Relaxed crystal structures

Sr2DyRuO6 (P21/c), relaxed in r2SCAN:
{"group": "P2_1/c", "cell": {"a": 5.766, "b": 5.807, "c": 9.972, "beta": 124.99}, "sites": [["Sr", "4e", 0.2584, 0.0341, 0.7508], ["Dy", "2a", 0, 0, 0], ["Ru", "2d", 0.5, 0, 0.5], ["O", "4e", 0.1946, 0.0174, 0.2667], ["O", "4e", 0.2691, 0.6995, 0.0375], ["O", "4e", 0.3425, 0.2298, 0.0391]]}

LiLa2RuO6 (P21/c), relaxed in PBEsol:
{"group": "P2_1/c", "cell": {"a": 5.492, "b": 5.647, "c": 9.506, "beta": 125.19}, "sites": [["Li", "2a", 0, 0, 0], ["La", "4e", 0.2389, 0.0531, 0.7489], ["Ru", "2d", 0.5, 0, 0.5], ["O", "4e", 0.1724, 0.1957, 0.4581], ["O", "4e", 0.2618, 0.7164, 0.4554], ["O", "4e", 0.3385, 0.0208, 0.2569]]}
